Relaxed crystal structures

LiCa2AuN2 (P42/mnm), relaxed in r2SCAN:
{"group": "P4_2/mnm", "cell": {"a": 5.439, "c": 6.548}, "sites": [["Li", "2a", 0, 0, 0], ["Ca", "4d", 0, 0.5, 0.25], ["Au", "2b", 0, 0, 0.5], ["N", "4f", 0.2352, 0.2352, 0]]}

CaMgZnN2 (P3m1), relaxed in r2SCAN:
{"group": "P3m1", "cell": {"a": 3.483, "c": 5.997}, "sites": [["Ca", "1a", 0, 0, 0], ["Mg", "1b", "1/3", "2/3", 0.6303], ["Zn", "1c", "2/3", "1/3", 0.3554], ["N", "1b", "1/3", "2/3", 0.2607], ["N", "1c", "2/3", "1/3", 0.7319]]}

CaMgZnN2 (P2/m), relaxed in r2SCAN:
{"group": "P2/m", "cell": {"a": 6.001, "b": 3.476, "c": 6.062, "beta": 90.1}, "sites": [["Ca", "1a", 0, 0, 0], ["Ca", "1e", 0.5, 0.5, 0], ["Zn", "2m", 0.3418, 0, 0.6505], ["Mg", "2n", 0.8242, 0.5, 0.6294], ["N", "2m", 0.3318, 0, 0.2567], ["N", "2n", 0.8339, 0.5, 0.2689]]}
